Relaxed point defects in Hf6CN2 (P-31m)

Each is one defect in a periodic cell, named by the atoms that it adds and removes. Nearby atoms may have rearranged, and its site needn't be the most stable one. Unless it was free, the lattice is the bulk crystal's, which may come from another functional.

Ge in place of one Hf atom (C6GeHf35N12), relaxed in PBEsol:
54
Lattice="-8.3499 -4.8208 0 8.3499 -4.8208 0 16.6997 0 10.3691" pbc="T T T"
N 0.021 -6.442 0.004
C -2.826 -4.819 0.007
N 0.021 -3.194 0.004
C 8.353 -4.818 0.059
Hf 4.61 -7.991 1.218
Hf 1.887 -6.478 1.237
Hf 1.887 -3.159 1.237
Hf 4.609 -1.646 1.217
Hf 7.383 -6.478 1.25
Hf -0.936 -4.818 1.26
Hf 4.629 -4.819 1.253
Hf 7.383 -3.159 1.251
Ge 9.523 -4.818 1.851
Hf 6.514 -8.027 3.905
Hf 3.755 -6.426 3.912
Hf 0.949 -4.818 3.904
Hf 6.54 -4.818 3.905
Hf 12.078 -4.818 3.922
Hf 3.755 -3.21 3.912
Hf 6.514 -1.609 3.905
Hf 9.305 -6.481 3.957
Hf 9.305 -3.154 3.957
N 8.368 -8.04 5.18
N 5.605 -6.424 5.172
N 11.161 -6.426 5.177
C 2.815 -4.818 5.165
C 8.389 -4.818 5.19
C 13.93 -4.818 5.163
N 5.605 -3.212 5.172
N 11.161 -3.21 5.177
N 8.368 -1.596 5.18
Hf 13.011 -6.428 6.439
Hf 4.691 -4.818 6.435
Hf 15.8 -4.818 6.432
Hf 13.011 -3.207 6.439
Hf 10.233 -8.036 6.452
Hf 7.448 -6.432 6.465
Hf 10.242 -4.818 6.473
Hf 7.448 -3.204 6.465
Hf 10.233 -1.6 6.451
Hf 12.092 -8.068 9.049
Hf 12.091 -1.568 9.049
Hf 9.321 -6.413 9.125
Hf 14.86 -6.418 9.085
Hf 6.514 -4.819 9.115
Hf 12.001 -4.818 9.142
Hf 17.609 -4.818 9.1
Hf 9.321 -3.224 9.125
Hf 14.859 -3.219 9.085
N 11.198 -6.519 10.267
N 11.199 -3.118 10.267
N 13.91 -8.033 10.356
C 19.481 -4.818 10.366
N 13.91 -1.604 10.356

Ge in place of one C atom (C5GeHf36N12), relaxed in PBEsol:
54
Lattice="-8.3499 -4.8208 0 8.3499 -4.8208 0 16.6997 0 10.3691" pbc="T T T"
N 0 -6.399 0
C -2.783 -4.821 0
C 2.783 -4.821 0
N -5.542 -3.2 0
N 0 -3.243 0
N 5.542 -3.2 0
N -2.808 -1.621 0
N 2.808 -1.621 0
Ge 0 0 0
Hf 1.858 -6.423 1.243
Hf 4.633 -4.821 1.243
Hf 1.858 -3.218 1.243
Hf 4.641 -8.039 1.286
Hf -0.933 -4.821 1.286
Hf 4.641 -1.602 1.286
Hf 7.312 -6.618 1.375
Hf 10.425 -4.821 1.375
Hf 7.312 -3.024 1.375
Hf 3.725 -6.451 3.889
Hf 9.278 -6.428 3.919
Hf 0.9 -4.821 3.889
Hf 6.494 -4.821 3.919
Hf 3.725 -3.19 3.889
Hf 9.278 -3.214 3.919
Hf 6.491 -8.041 3.952
Hf 12.068 -4.821 3.952
Hf 6.491 -1.601 3.952
C 2.783 -4.821 5.121
N 8.35 -8.03 5.185
N 5.571 -6.425 5.185
N 11.129 -6.425 5.185
C 8.35 -4.821 5.185
C 13.916 -4.821 5.248
N 5.571 -3.216 5.185
N 11.129 -3.216 5.185
N 8.35 -1.612 5.185
Hf 10.209 -8.041 6.417
Hf 7.422 -6.428 6.45
Hf 4.632 -4.821 6.417
Hf 10.205 -4.821 6.45
Hf 7.422 -3.214 6.45
Hf 10.209 -1.601 6.417
Hf 12.975 -6.451 6.481
Hf 15.799 -4.821 6.481
Hf 12.975 -3.19 6.481
Hf 9.387 -6.618 8.995
Hf 6.275 -4.821 8.995
Hf 9.387 -3.024 8.995
Hf 12.058 -8.039 9.083
Hf 14.842 -6.423 9.126
Hf 12.066 -4.821 9.126
Hf 17.633 -4.821 9.083
Hf 14.842 -3.218 9.126
Hf 12.058 -1.602 9.083

Ge in place of one N atom (C6GeHf36N11), relaxed in PBEsol:
54
Lattice="-8.3499 -4.8208 0 8.3499 -4.8208 0 16.6997 0 10.3691" pbc="T T T"
N -5.559 -6.423 0.006
Ge 0.007 -6.424 0.001
C -2.796 -4.805 0
C 2.812 -4.805 0.002
N -5.535 -3.224 0.001
N 0.007 -3.181 0.003
N 5.549 -3.224 0.001
C 0.008 -0.02 0.003
Hf 10.228 -4.821 1.244
Hf 1.861 -3.195 1.244
Hf 4.637 -1.612 1.242
Hf 4.653 -8.016 1.279
Hf 7.413 -6.425 1.282
Hf 4.656 -4.83 1.281
Hf 2.067 -6.431 1.386
Hf -1.017 -4.636 1.387
Hf 7.321 -3.383 1.388
Hf 9.265 -6.429 3.894
Hf 0.921 -4.821 3.927
Hf 12.067 -4.806 3.89
Hf 3.722 -3.224 3.892
Hf 9.281 -3.206 3.927
Hf 6.503 -1.612 3.925
Hf 6.495 -8.007 3.952
Hf 3.737 -6.438 3.951
Hf 6.475 -4.834 3.954
N 11.135 -6.427 5.12
N 8.352 -8.034 5.187
C 2.783 -4.821 5.186
C 8.352 -4.818 5.188
C 13.92 -4.821 5.185
N 5.568 -3.213 5.186
N 11.135 -3.213 5.186
N 8.352 -1.606 5.186
N 5.568 -6.427 5.252
Hf 10.21 -8.007 6.421
Hf 12.967 -6.438 6.418
Hf 10.23 -4.834 6.421
Hf 15.781 -4.822 6.446
Hf 7.421 -3.204 6.447
Hf 10.201 -1.613 6.445
Hf 7.438 -6.43 6.482
Hf 4.635 -4.805 6.481
Hf 12.981 -3.224 6.479
Hf 14.647 -6.432 8.984
Hf 17.731 -4.636 8.986
Hf 9.393 -3.384 8.986
Hf 12.061 -8.015 9.092
Hf 9.301 -6.425 9.094
Hf 6.489 -4.821 9.131
Hf 12.059 -4.831 9.09
Hf 14.855 -3.195 9.129
Hf 12.079 -1.612 9.129
N 13.924 -1.603 10.366
